Relaxed structures from a DFT study of one Ru atom on free-standing monolayer 1H-MoSe2 with two neighbouring empty Se columns

They can include metastable forms and reference structures, such as a clean host or a free molecule. Learned potentials proposed many of the starting structures, and made any amorphous part.

A slab (Mo27RuSe50), relaxed in r2SCAN+rVV10:
78
Lattice="14.8664 8.5831 0 -14.8664 8.5831 0 0 0 17" pbc="T T F"
Se 4.143 4.332 6.747
Se -2.413 4.441 6.738
Se -9.072 10.04 6.736
Se 0.834 0.59 6.817
Se 0.759 4.12 6.831
Se -5.753 4.337 6.83
Se 7.489 4.35 6.816
Se 2.52 7.108 6.839
Se -7.495 7.217 6.827
Se -4.125 7.239 6.794
Se -0.774 7.184 6.825
Se 5.876 7.213 6.818
Se 9.252 7.242 6.845
Se -10.949 7.254 6.801
Se 0.897 10.016 6.809
Se 4.194 10.034 6.81
Se -5.747 10.074 6.789
Se -2.414 10.055 6.796
Se 7.548 10.083 6.844
Se -4.022 12.935 6.814
Se -0.686 12.916 6.792
Se 2.507 12.929 6.785
Se 5.786 12.924 6.822
Se -2.245 15.781 6.794
Se 10.962 10.107 6.918
Mo 4.32 2.513 8.442
Mo -5.786 8.181 8.448
Mo -7.414 10.989 8.444
Mo -0.427 16.246 8.443
Mo 2.505 5.147 8.47
Mo -7.432 5.294 8.469
Mo -0.805 5.29 8.507
Mo 5.801 5.295 8.454
Mo 9.179 5.304 8.464
Mo -4.119 5.356 8.465
Mo -12.785 7.657 8.462
Mo 0.876 8.124 8.471
Mo 4.195 8.126 8.468
Mo 10.921 8.131 8.547
Mo -9.189 8.215 8.455
Mo -2.448 8.16 8.462
Mo 7.55 8.16 8.484
Mo -4.071 11.009 8.45
Mo -0.748 10.984 8.465
Mo 2.536 10.983 8.464
Mo 5.832 11.005 8.478
Mo 9.198 11.04 8.502
Mo -2.312 13.859 8.462
Mo 0.916 13.887 8.467
Mo 4.104 13.892 8.468
Mo 0.166 2.428 8.564
Mo -2.381 2.765 8.552
Ru 13.369 9.433 9.776
Se 7.48 4.333 10.091
Se -5.756 4.376 10.126
Se 2.526 7.111 10.096
Se -7.491 7.235 10.083
Se -0.781 7.222 10.136
Se 5.86 7.193 10.118
Se 9.196 7.189 10.144
Se -10.935 7.259 10.119
Se -4.141 7.258 10.118
Se 0.897 10.023 10.124
Se 4.184 10.031 10.13
Se -5.754 10.075 10.104
Se -2.425 10.061 10.117
Se 7.521 10.072 10.134
Se -4.031 12.91 10.099
Se -0.687 12.905 10.143
Se 2.5 12.925 10.14
Se 5.782 12.935 10.121
Se 0.814 4.178 10.171
Se 4.158 4.313 10.157
Se -2.485 4.512 10.236
Se -9.077 10.046 10.156
Se 0.971 0.6 10.256
Se 10.95 10.058 10.258
Se -2.298 15.674 10.264

A slab (Mo27RuSe50, net moment 2 μB), relaxed in r2SCAN+rVV10:
78
Lattice="14.8664 8.5831 0 -14.8664 8.5831 0 0 0 17" pbc="T T F"
Se 4.138 4.315 6.75
Se -2.416 4.424 6.738
Se -9.075 10.023 6.736
Se 0.826 0.572 6.816
Se 0.757 4.105 6.833
Se -5.756 4.321 6.83
Se 7.484 4.333 6.817
Se 2.517 7.093 6.84
Se -10.954 7.239 6.801
Se -7.498 7.2 6.828
Se -4.128 7.222 6.794
Se -0.777 7.168 6.825
Se 5.872 7.197 6.819
Se 9.248 7.225 6.846
Se -2.417 10.039 6.796
Se 0.894 10.001 6.809
Se 4.192 10.018 6.81
Se -5.75 10.058 6.789
Se 7.545 10.067 6.844
Se -4.027 12.918 6.814
Se -0.69 12.901 6.792
Se 2.503 12.913 6.785
Se 5.783 12.908 6.823
Se -2.251 15.764 6.794
Se 10.959 10.091 6.919
Mo 4.322 2.496 8.446
Mo -5.788 8.164 8.449
Mo -7.418 10.972 8.446
Mo -0.433 16.229 8.443
Mo 2.501 5.133 8.471
Mo -7.435 5.277 8.469
Mo -4.122 5.339 8.465
Mo -0.808 5.274 8.507
Mo 5.797 5.279 8.455
Mo -12.791 7.643 8.461
Mo -2.451 8.143 8.462
Mo 0.873 8.109 8.471
Mo 4.192 8.111 8.468
Mo 7.547 8.144 8.484
Mo 10.917 8.115 8.548
Mo -9.192 8.2 8.455
Mo -4.074 10.993 8.45
Mo -0.751 10.969 8.465
Mo 2.533 10.968 8.464
Mo 5.829 10.99 8.478
Mo 9.195 11.025 8.502
Mo -2.317 13.842 8.462
Mo -5.691 13.87 8.465
Mo 0.912 13.871 8.467
Mo 4.101 13.876 8.468
Mo 0.163 2.41 8.565
Mo -2.383 2.75 8.552
Ru 13.363 9.417 9.776
Se 7.476 4.316 10.091
Se -5.759 4.361 10.126
Se 2.523 7.097 10.097
Se -10.94 7.244 10.118
Se -7.494 7.218 10.083
Se -4.144 7.242 10.118
Se -0.784 7.206 10.136
Se 5.856 7.177 10.118
Se 9.192 7.173 10.145
Se -2.428 10.045 10.117
Se 0.894 10.008 10.124
Se 4.181 10.015 10.13
Se -5.757 10.059 10.104
Se 7.518 10.057 10.133
Se -4.035 12.894 10.099
Se -0.691 12.89 10.143
Se 2.497 12.909 10.14
Se 5.778 12.92 10.121
Se 0.811 4.163 10.171
Se 4.154 4.298 10.159
Se -2.488 4.496 10.236
Se -9.077 10.028 10.16
Se 0.964 0.58 10.257
Se 10.946 10.04 10.259
Se -2.302 15.657 10.264

A slab (Mo27RuSe50, net moment 2 μB), relaxed in r2SCAN+rVV10:
78
Lattice="14.8664 8.5831 0 -14.8664 8.5831 0 0 0 17" pbc="T T F"
Se 10.699 9.985 6.703
Se 2.522 12.909 6.748
Se 4.194 4.348 6.754
Se -5.751 4.352 6.803
Se -4.095 7.138 6.834
Se 2.508 7.145 6.799
Se -10.929 7.211 6.814
Se -7.477 7.222 6.825
Se 5.836 7.187 6.779
Se 9.161 7.179 6.812
Se 12.583 7.407 6.829
Se -13.966 9.059 6.827
Se -9.185 10.048 6.8
Se -5.745 10.048 6.811
Se -2.416 10.02 6.817
Se 0.835 10.013 6.806
Se 4.143 10.03 6.774
Se 7.43 10.046 6.768
Se -7.353 12.892 6.798
Se 5.795 12.923 6.783
Se -3.991 12.956 6.828
Se -0.683 13.047 6.816
Se 0.972 4.066 6.892
Se -2.394 4.189 6.867
Se -0.778 7.032 6.852
Mo 5.878 5.296 8.447
Mo 4.173 8.128 8.443
Mo 7.473 8.147 8.441
Mo 2.5 10.966 8.443
Mo 5.785 11 8.434
Mo 9.061 11.003 8.431
Mo -2.681 2.258 8.488
Mo 1.75 2.271 8.515
Mo 4.061 2.559 8.464
Mo -4.087 5.215 8.481
Mo 2.575 5.247 8.464
Mo -7.433 5.288 8.451
Mo -12.787 7.552 8.484
Mo -5.768 8.138 8.467
Mo -2.422 8.082 8.479
Mo 0.856 8.085 8.465
Mo -9.191 8.168 8.46
Mo 10.797 8.182 8.478
Mo -7.424 10.994 8.454
Mo -4.062 11.004 8.46
Mo -0.771 11.031 8.455
Mo 4.133 13.847 8.451
Mo -5.702 13.857 8.456
Mo -2.326 14 8.46
Mo 1.084 13.967 8.451
Mo -0.725 5.135 8.559
Mo 13.83 8.767 8.573
Ru -0.655 2.356 9.725
Se -5.782 4.321 10.104
Se -0.767 7.113 10.142
Se -10.897 7.193 10.114
Se -7.482 7.213 10.091
Se -4.105 7.152 10.12
Se 2.533 7.173 10.111
Se 5.838 7.193 10.106
Se 9.131 7.177 10.107
Se -9.182 10.047 10.114
Se -2.415 10.043 10.111
Se 0.848 10.03 10.101
Se 4.151 10.036 10.102
Se -5.752 10.057 10.11
Se 7.422 10.052 10.097
Se -7.358 12.893 10.107
Se 2.526 12.901 10.146
Se 5.794 12.906 10.104
Se -3.998 12.953 10.086
Se -0.675 13.042 10.093
Se -2.371 4.18 10.25
Se 1.047 4.178 10.235
Se 4.222 4.354 10.16
Se 12.554 7.336 10.151
Se 10.631 10.034 10.184
Se -13.915 9.043 10.297

A slab (Mo27RuSe50), relaxed in r2SCAN+rVV10:
78
Lattice="14.8664 8.5831 0 -14.8664 8.5831 0 0 0 17" pbc="T T F"
Se -2.396 4.358 6.721
Se -13.96 9.087 6.706
Se 0.889 4.13 6.834
Se -5.761 4.329 6.831
Se 7.485 4.331 6.814
Se 4.145 4.359 6.754
Se -0.769 7.141 6.819
Se -10.943 7.21 6.802
Se -7.522 7.207 6.827
Se -4.135 7.203 6.804
Se 2.538 7.173 6.805
Se 5.883 7.213 6.827
Se -2.435 10.026 6.79
Se 0.882 10.015 6.804
Se 4.194 10.047 6.82
Se -9.24 10.066 6.813
Se -5.802 10.05 6.789
Se -4.05 12.894 6.807
Se -0.704 12.911 6.781
Se 2.473 12.924 6.789
Se 5.769 12.916 6.836
Se -2.276 15.754 6.771
Se 9.239 7.216 6.864
Se 10.932 10.042 6.919
Se 7.549 10.077 6.865
Mo 1.614 2.306 8.424
Mo 3.952 2.564 8.445
Mo -5.816 8.157 8.45
Mo -7.459 10.998 8.45
Mo -4.101 10.971 8.445
Mo -2.34 13.829 8.446
Mo -0.466 16.294 8.399
Mo -0.827 5.229 8.483
Mo -7.445 5.291 8.478
Mo -4.111 5.297 8.458
Mo 2.519 5.265 8.458
Mo 5.847 5.297 8.465
Mo -12.801 7.684 8.455
Mo -2.443 8.128 8.452
Mo 0.885 8.118 8.46
Mo 4.195 8.139 8.474
Mo -9.239 8.156 8.46
Mo 7.547 8.15 8.501
Mo -0.77 10.973 8.455
Mo 2.516 10.986 8.469
Mo 5.83 11.007 8.492
Mo 9.222 11.035 8.506
Mo -5.697 13.852 8.473
Mo 0.886 13.899 8.462
Mo 4.069 13.875 8.479
Mo -2.43 2.666 8.567
Mo 10.902 8.096 8.578
Ru -1.564 0.93 9.786
Se 0.902 4.117 10.068
Se -5.751 4.376 10.135
Se -10.943 7.233 10.131
Se -7.515 7.232 10.093
Se -4.141 7.22 10.1
Se -0.773 7.167 10.111
Se 2.526 7.164 10.121
Se 5.857 7.192 10.134
Se -2.442 10.027 10.107
Se 0.87 10.014 10.117
Se 4.173 10.042 10.138
Se -9.243 10.071 10.09
Se -5.8 10.052 10.104
Se 7.528 10.073 10.141
Se -7.39 12.891 10.109
Se -4.038 12.871 10.097
Se -0.714 12.896 10.13
Se 2.456 12.921 10.145
Se 5.765 12.932 10.132
Se 0.933 0.636 10.222
Se 4.137 4.341 10.154
Se -2.448 4.449 10.223
Se 9.18 7.146 10.163
Se -2.253 15.651 10.203
Se 10.903 9.992 10.294

A slab (Mo27RuSe50), relaxed in r2SCAN+rVV10:
78
Lattice="14.8664 8.5831 0 -14.8664 8.5831 0 0 0 17" pbc="T T F"
Se 0.947 0.551 6.672
Se -2.266 15.8 6.809
Se -5.788 4.33 6.878
Se -2.44 4.271 6.879
Se -0.801 7.102 6.936
Se 5.806 7.148 6.937
Se -7.48 7.221 6.901
Se -4.131 7.195 6.889
Se 9.192 7.208 6.942
Se -10.905 7.29 6.917
Se -2.452 10.031 6.91
Se 0.838 9.993 6.912
Se 4.116 10.01 6.896
Se 7.444 10.033 6.887
Se 10.813 10.037 6.871
Se -5.777 10.071 6.922
Se -4.057 12.93 6.924
Se -0.756 12.93 6.894
Se 5.74 12.92 6.874
Se 2.42 12.956 6.872
Se 0.849 4.057 7.019
Se 4.104 4.223 6.991
Se 7.46 4.33 6.958
Se 2.488 7.081 6.953
Se -9.159 10.071 6.979
Mo -0.296 16.294 8.301
Mo -7.458 5.284 8.524
Mo -4.139 5.284 8.537
Mo 2.471 10.997 8.547
Mo 5.771 10.996 8.531
Mo 9.094 11.006 8.537
Mo -2.363 13.917 8.545
Mo 4.068 13.894 8.522
Mo 0.825 13.957 8.542
Mo -2.564 2.44 8.621
Mo -0.827 5.183 8.597
Mo 2.476 5.173 8.633
Mo 5.79 5.258 8.616
Mo 9.16 5.297 8.585
Mo -12.627 7.993 8.587
Mo -5.785 8.146 8.555
Mo -2.468 8.109 8.563
Mo 0.841 8.087 8.581
Mo 4.141 8.11 8.579
Mo 7.482 8.142 8.569
Mo -9.143 8.152 8.579
Mo 10.888 8.191 8.578
Mo -7.419 10.996 8.605
Mo -4.087 11.009 8.572
Mo -0.793 10.985 8.563
Mo 0.865 2.129 8.708
Mo 4.137 2.395 8.725
Ru -1.025 1.074 9.689
Se -5.806 4.338 10.181
Se 7.489 4.336 10.246
Se -0.821 7.13 10.225
Se 2.488 7.134 10.244
Se -10.838 7.155 10.224
Se -7.46 7.178 10.196
Se -4.142 7.178 10.21
Se 5.821 7.194 10.237
Se 9.192 7.222 10.215
Se -5.743 10.045 10.23
Se -2.443 10.03 10.222
Se 0.85 10.022 10.216
Se 4.128 10.05 10.205
Se 7.434 10.067 10.197
Se -4.028 12.946 10.216
Se 5.742 12.921 10.167
Se -0.741 12.951 10.213
Se 2.444 12.962 10.203
Se -2.135 15.898 10.199
Se 0.787 4.157 10.281
Se -2.508 4.314 10.251
Se 4.147 4.307 10.328
Se -12.435 9.828 10.325
Se -9.048 10.011 10.301
Se 10.727 10.059 10.278

A slab (Mo27RuSe50), relaxed in r2SCAN+rVV10:
78
Lattice="14.8664 8.5831 0 -14.8664 8.5831 0 0 0 17" pbc="T T F"
Se -2.399 15.688 6.654
Se -0.769 12.823 6.826
Se -5.801 4.332 6.918
Se 7.433 4.304 6.92
Se -2.469 4.352 6.874
Se -0.833 7.14 6.949
Se 2.487 7.127 6.937
Se -7.525 7.19 6.935
Se -4.177 7.185 6.922
Se 5.81 7.15 6.923
Se 9.174 7.2 6.897
Se -5.823 10.032 6.923
Se -2.492 9.998 6.901
Se 0.843 9.978 6.915
Se 4.142 10 6.906
Se 7.448 10.035 6.899
Se 10.827 10.087 6.877
Se -4.113 12.861 6.871
Se 2.464 12.875 6.861
Se 5.735 12.908 6.919
Se 2.238 1.352 7.018
Se 0.788 4.237 6.959
Se 4.092 4.264 6.966
Se -10.961 7.211 6.965
Se -9.176 10.019 6.956
Mo -0.275 15.89 7.996
Mo 10.931 8.168 8.48
Mo -0.821 10.94 8.548
Mo -2.397 13.832 8.451
Mo 0.829 13.792 8.511
Mo -5.724 13.856 8.538
Mo 4.051 2.366 8.629
Mo -2.486 2.548 8.573
Mo -0.85 5.23 8.614
Mo 2.464 5.25 8.622
Mo 5.79 5.248 8.585
Mo -7.477 5.269 8.572
Mo -4.153 5.288 8.58
Mo -12.656 8.004 8.647
Mo -9.191 8.12 8.607
Mo -5.835 8.131 8.581
Mo -2.508 8.117 8.581
Mo 0.837 8.095 8.589
Mo 4.151 8.107 8.58
Mo 7.491 8.128 8.553
Mo -7.468 10.983 8.586
Mo -4.128 10.985 8.56
Mo 2.491 10.955 8.563
Mo 5.778 10.978 8.561
Mo 9.102 10.988 8.551
Mo 4.048 13.851 8.569
Mo 0.737 2.464 8.712
Ru -0.933 0.825 8.789
Se -1.98 15.905 9.993
Se -5.806 4.31 10.216
Se 7.479 4.33 10.219
Se -7.503 7.169 10.237
Se -4.176 7.187 10.239
Se -0.845 7.17 10.24
Se 5.838 7.169 10.224
Se 9.251 7.213 10.151
Se -5.796 10.048 10.229
Se -2.482 10.031 10.225
Se 0.834 10.014 10.221
Se 4.143 10.02 10.229
Se 7.458 10.031 10.208
Se 10.815 10.038 10.193
Se -4.046 12.941 10.173
Se -0.798 12.892 10.179
Se 2.435 12.889 10.235
Se 5.732 12.896 10.216
Se 2.34 1.359 10.292
Se -2.501 4.326 10.301
Se 0.793 4.319 10.346
Se 4.131 4.293 10.257
Se -10.908 7.148 10.259
Se 2.499 7.169 10.257
Se -9.134 10.023 10.256

A slab (Mo27RuSe50, net moment 2 μB), relaxed in r2SCAN+rVV10:
78
Lattice="14.8664 8.5831 0 -14.8664 8.5831 0 0 0 17" pbc="T T F"
Se 2.334 1.355 6.708
Se -2.506 4.321 6.701
Se 0.786 4.313 6.655
Se 4.125 4.289 6.741
Se -10.913 7.145 6.74
Se 2.493 7.164 6.741
Se -9.139 10.02 6.743
Se -5.81 4.308 6.784
Se 7.474 4.327 6.779
Se -7.507 7.167 6.762
Se -4.18 7.184 6.761
Se -0.85 7.166 6.759
Se 5.833 7.165 6.774
Se 9.247 7.211 6.848
Se -5.8 10.046 6.77
Se -2.486 10.03 6.774
Se 0.828 10.01 6.777
Se 4.139 10.016 6.768
Se 7.453 10.028 6.79
Se 10.81 10.038 6.808
Se -4.049 12.94 6.826
Se -0.801 12.892 6.821
Se 2.433 12.885 6.76
Se 5.729 12.893 6.782
Se -1.982 15.909 7.012
Ru -0.941 0.817 8.229
Mo 0.731 2.458 8.29
Mo 4.045 2.362 8.37
Mo -2.492 2.544 8.431
Mo -0.856 5.226 8.387
Mo 2.458 5.246 8.377
Mo 5.785 5.245 8.413
Mo -7.481 5.267 8.427
Mo -4.157 5.285 8.421
Mo -12.659 8 8.354
Mo -9.196 8.117 8.392
Mo -5.839 8.129 8.418
Mo -2.513 8.115 8.419
Mo 0.831 8.092 8.41
Mo 4.146 8.103 8.418
Mo 7.486 8.125 8.446
Mo -7.473 10.981 8.412
Mo -4.132 10.984 8.439
Mo 2.487 10.951 8.434
Mo 5.774 10.975 8.437
Mo 9.096 10.987 8.449
Mo 4.045 13.848 8.429
Mo 10.923 8.167 8.521
Mo -0.824 10.939 8.45
Mo -2.401 13.832 8.549
Mo 0.832 13.788 8.486
Mo -5.729 13.854 8.461
Mo -0.273 15.882 9.013
Se 2.233 1.348 9.983
Se 0.783 4.233 10.041
Se 4.087 4.261 10.033
Se -10.964 7.207 10.034
Se -9.181 10.017 10.043
Se -5.806 4.33 10.082
Se 7.429 4.301 10.078
Se -2.474 4.35 10.128
Se -0.837 7.137 10.051
Se 2.482 7.124 10.061
Se 5.804 7.147 10.075
Se -7.53 7.188 10.064
Se -4.181 7.183 10.078
Se 9.168 7.197 10.103
Se -5.827 10.03 10.075
Se -2.495 9.997 10.097
Se 0.839 9.976 10.083
Se 4.138 9.996 10.091
Se 7.442 10.031 10.101
Se 10.818 10.086 10.125
Se -4.117 12.86 10.128
Se 2.462 12.869 10.137
Se 5.732 12.904 10.08
Se -0.77 12.824 10.173
Se -2.407 15.689 10.345

A slab (Mo27RuSe50, net moment 2 μB), relaxed in r2SCAN+rVV10:
78
Lattice="14.8664 8.5831 0 -14.8664 8.5831 0 0 0 17" pbc="T T F"
Se -2.445 4.442 6.719
Se 0.692 4.197 6.808
Se 4.091 4.241 6.793
Se -5.77 4.297 6.826
Se 7.47 4.335 6.817
Se -10.914 7.141 6.783
Se 2.495 7.103 6.818
Se -7.508 7.182 6.808
Se -4.16 7.234 6.787
Se -0.817 7.203 6.813
Se 5.853 7.157 6.826
Se -9.169 10.025 6.786
Se 0.871 10.004 6.807
Se 4.18 9.996 6.815
Se 7.534 10.029 6.843
Se -5.798 10.071 6.791
Se -2.454 10.064 6.79
Se -4.027 12.947 6.817
Se -0.689 12.91 6.801
Se 2.492 12.888 6.783
Se 5.782 12.868 6.822
Se -2.125 15.838 6.832
Se 9.27 7.23 6.863
Se 10.951 10.079 6.896
Se 2.033 1.252 7.085
Mo 4.013 2.337 8.388
Mo -4.138 5.34 8.446
Mo -9.206 8.131 8.445
Mo -5.827 8.164 8.444
Mo -7.467 10.99 8.448
Mo -4.107 11.011 8.449
Mo -2.367 2.712 8.5
Mo 2.433 5.165 8.454
Mo 5.78 5.235 8.462
Mo -7.447 5.267 8.463
Mo -0.852 5.312 8.489
Mo -12.67 7.685 8.493
Mo 0.852 8.109 8.464
Mo 4.168 8.084 8.468
Mo 7.533 8.118 8.489
Mo -2.488 8.167 8.454
Mo -0.776 10.971 8.463
Mo 2.517 10.953 8.466
Mo 5.829 10.957 8.481
Mo 9.185 10.99 8.501
Mo 4.101 13.823 8.473
Mo -5.698 13.874 8.471
Mo -2.307 13.865 8.462
Mo 0.924 13.869 8.475
Mo -0.346 16.2 8.536
Mo 0.308 2.482 8.596
Mo 10.962 8.127 8.553
Ru -1.384 0.881 9.75
Se 4.079 4.199 10.074
Se -5.766 4.343 10.111
Se 7.462 4.314 10.1
Se 2.498 7.098 10.104
Se 5.832 7.139 10.118
Se -7.506 7.204 10.091
Se -4.171 7.24 10.106
Se -0.827 7.23 10.128
Se 9.215 7.183 10.144
Se -9.203 10.034 10.067
Se 0.869 10.002 10.121
Se 4.168 9.991 10.128
Se 7.513 10.025 10.14
Se -5.803 10.065 10.098
Se -2.465 10.06 10.115
Se -4.033 12.913 10.099
Se -0.696 12.89 10.137
Se 5.787 12.882 10.123
Se 0.758 4.255 10.185
Se -2.511 4.469 10.189
Se -10.901 7.164 10.152
Se 10.972 10.07 10.221
Se 2.489 12.886 10.15
Se 1.077 0.654 10.281
Se -2.229 15.696 10.272

A slab (Mo27RuSe50), relaxed in r2SCAN+rVV10:
78
Lattice="14.8664 8.5831 0 -14.8664 8.5831 0 0 0 17" pbc="T T F"
Se 2.484 1.481 6.654
Se 0.802 4.271 6.781
Se 4.194 4.356 6.796
Se -9.067 10.056 6.799
Se -5.813 4.333 6.932
Se -2.491 4.315 6.856
Se 7.512 4.358 6.879
Se -0.819 7.142 6.904
Se -10.968 7.197 6.915
Se -7.495 7.186 6.895
Se -4.161 7.171 6.896
Se 2.524 7.184 6.868
Se 5.865 7.217 6.897
Se 9.253 7.239 6.947
Se -5.766 10.048 6.878
Se -2.473 9.993 6.899
Se 0.858 10.013 6.934
Se 4.147 10.056 6.932
Se 7.453 10.074 6.94
Se 10.792 10.062 6.902
Se -0.809 12.834 6.906
Se -4.044 12.932 6.914
Se 2.435 12.927 6.96
Se 5.705 12.942 6.972
Se -1.964 15.957 6.986
Ru -0.904 0.909 8.352
Mo 0.976 2.37 8.381
Mo 4.109 2.409 8.37
Mo -0.824 5.197 8.525
Mo 2.509 5.23 8.465
Mo 5.83 5.28 8.511
Mo -5.816 8.148 8.545
Mo 0.859 8.08 8.55
Mo -9.192 8.173 8.504
Mo -7.432 11.009 8.508
Mo -2.521 2.506 8.562
Mo -7.472 5.303 8.582
Mo -4.149 5.286 8.569
Mo 9.173 5.297 8.558
Mo -2.494 8.089 8.557
Mo 4.175 8.122 8.557
Mo 7.516 8.151 8.577
Mo 10.945 8.19 8.597
Mo -12.437 8.498 8.554
Mo -0.835 10.9 8.588
Mo -4.114 10.984 8.552
Mo 2.498 10.968 8.612
Mo 5.777 11.008 8.605
Mo 9.108 11.015 8.594
Mo -2.384 13.823 8.609
Mo 4.026 13.921 8.621
Mo 0.723 13.654 8.686
Mo -0.107 15.767 8.757
Se 0.901 4.138 10.13
Se 4.12 4.239 10.105
Se -9.195 10.079 10.122
Se 7.469 4.329 10.177
Se -5.799 4.351 10.234
Se -0.804 7.106 10.186
Se 2.518 7.094 10.177
Se -7.523 7.246 10.187
Se -4.171 7.185 10.218
Se 5.84 7.158 10.203
Se 9.23 7.215 10.211
Se -10.915 7.374 10.219
Se -2.504 9.971 10.229
Se 0.842 9.959 10.235
Se -5.812 10.056 10.193
Se 7.462 10.051 10.248
Se -4.089 12.888 10.223
Se 5.738 12.955 10.242
Se 0.674 0.484 10.293
Se -2.447 4.325 10.264
Se 4.153 10.002 10.256
Se 10.822 10.059 10.266
Se -0.878 12.759 10.346
Se 2.471 12.9 10.338
Se -2.198 15.722 10.28

A slab (Mo27RuSe50, net moment 2 μB), relaxed in r2SCAN+rVV10:
78
Lattice="14.8664 8.5831 0 -14.8664 8.5831 0 0 0 17" pbc="T T F"
Se 0.701 0.636 6.723
Se -5.763 4.341 6.85
Se 4.175 4.324 6.793
Se -2.475 4.429 6.772
Se 7.53 4.352 6.847
Se -10.884 7.186 6.793
Se -4.134 7.237 6.836
Se -0.793 7.184 6.835
Se 5.881 7.188 6.846
Se -9.076 10.032 6.781
Se 0.888 10 6.845
Se 4.183 10.006 6.842
Se 7.527 10.05 6.843
Se -5.741 10.079 6.844
Se -2.418 10.054 6.835
Se 10.925 10.068 6.834
Se -4.007 12.933 6.847
Se -0.709 12.916 6.824
Se 2.481 12.905 6.819
Se 5.784 12.89 6.843
Se -2.163 15.812 6.839
Se 0.753 4.098 6.889
Se 2.515 7.093 6.86
Se -7.48 7.206 6.866
Se 9.268 7.226 6.869
Ru 2.376 1.461 8.501
Mo -0.151 2.32 8.499
Mo 4.32 2.5 8.499
Mo -2.407 2.66 8.499
Mo 2.527 5.159 8.499
Mo -7.447 5.275 8.498
Mo -0.84 5.293 8.499
Mo 5.874 5.283 8.498
Mo -4.143 5.35 8.498
Mo -12.581 7.668 8.5
Mo 0.868 8.092 8.498
Mo 4.189 8.096 8.498
Mo -9.161 8.188 8.499
Mo -5.785 8.174 8.498
Mo -2.449 8.153 8.498
Mo 7.551 8.153 8.498
Mo 10.988 8.178 8.499
Mo -7.393 11.023 8.498
Mo -4.056 11.016 8.498
Mo -0.755 10.977 8.498
Mo 2.53 10.967 8.498
Mo 5.835 10.976 8.498
Mo 9.18 11.004 8.498
Mo 4.112 13.839 8.499
Mo -5.658 13.88 8.498
Mo -2.317 13.877 8.499
Mo 0.892 13.868 8.499
Mo -0.291 16.24 8.499
Se 0.753 4.099 10.109
Se -5.763 4.341 10.147
Se 2.515 7.093 10.137
Se -7.479 7.206 10.131
Se 9.268 7.225 10.128
Se 4.175 4.324 10.204
Se -2.475 4.429 10.225
Se 7.53 4.352 10.15
Se -10.883 7.185 10.206
Se -4.134 7.237 10.16
Se -0.793 7.184 10.162
Se 5.881 7.188 10.151
Se -9.076 10.032 10.216
Se 0.888 10 10.152
Se 4.183 10.006 10.155
Se 7.527 10.05 10.153
Se -5.741 10.079 10.152
Se -2.419 10.054 10.162
Se 10.925 10.068 10.163
Se -4.007 12.933 10.15
Se -0.709 12.916 10.173
Se 2.481 12.905 10.178
Se 5.784 12.89 10.154
Se -2.164 15.811 10.159
Se 0.699 0.636 10.277

A slab (Mo27RuSe50, net moment 2 μB), relaxed in r2SCAN+rVV10:
78
Lattice="14.8664 8.5831 0 -14.8664 8.5831 0 0 0 17" pbc="T T F"
Se 0.86 0.555 6.61
Se -5.757 4.333 6.634
Se 4.171 4.337 6.579
Se 7.493 4.331 6.641
Se -2.41 4.412 6.556
Se 2.534 7.129 6.648
Se -4.117 7.206 6.625
Se -0.766 7.186 6.622
Se 5.872 7.205 6.636
Se -10.954 7.255 6.637
Se -9.073 10.03 6.569
Se -2.41 10.047 6.622
Se 0.9 10.024 6.631
Se 4.187 10.043 6.636
Se -5.739 10.055 6.624
Se 7.527 10.072 6.644
Se 10.938 10.061 6.626
Se -4.023 12.92 6.629
Se -0.7 12.929 6.607
Se 2.48 12.948 6.624
Se -2.195 15.802 6.618
Se 0.829 4.133 6.658
Se -7.488 7.211 6.665
Se 9.237 7.212 6.651
Se 5.769 12.932 6.654
Mo -2.313 2.602 8.232
Mo 0.159 2.321 8.287
Mo 4.336 2.508 8.277
Mo 2.541 5.192 8.286
Mo -7.429 5.282 8.294
Mo -4.115 5.304 8.279
Mo -0.774 5.277 8.279
Mo 5.825 5.294 8.283
Mo -12.718 7.733 8.324
Mo -2.431 8.138 8.28
Mo 0.882 8.12 8.285
Mo 4.195 8.13 8.291
Mo 10.962 8.145 8.281
Mo -9.196 8.2 8.291
Mo -5.77 8.16 8.284
Mo 7.544 8.159 8.288
Mo -7.408 10.974 8.279
Mo -4.063 11.003 8.278
Mo -0.746 10.99 8.283
Mo 2.529 10.997 8.294
Mo 5.832 11.004 8.297
Mo 9.195 11.018 8.292
Mo -5.68 13.866 8.28
Mo -2.325 13.864 8.282
Mo 0.871 13.929 8.289
Mo 4.084 13.904 8.306
Mo -0.379 16.268 8.307
Se 0.821 4.124 9.932
Se -5.749 4.339 9.938
Se 7.497 4.329 9.92
Se 2.529 7.128 9.927
Se -7.481 7.219 9.913
Se -4.112 7.206 9.936
Se -0.769 7.185 9.938
Se 5.873 7.198 9.939
Se 9.239 7.206 9.915
Se -2.414 10.046 9.938
Se 0.891 10.021 9.943
Se 10.989 10.042 9.943
Se -5.739 10.06 9.935
Se 7.532 10.064 9.942
Se -4.026 12.915 9.928
Se 5.778 12.93 9.943
Se 4.172 4.332 9.985
Se -2.396 4.385 9.996
Se -10.916 7.26 9.986
Se -9.071 10.043 9.993
Se 4.184 10.038 9.952
Se -0.707 12.925 9.96
Se 2.47 12.946 9.968
Se -2.219 15.775 9.965
Se 0.77 0.519 10.102
Ru -1.222 2.044 10.444
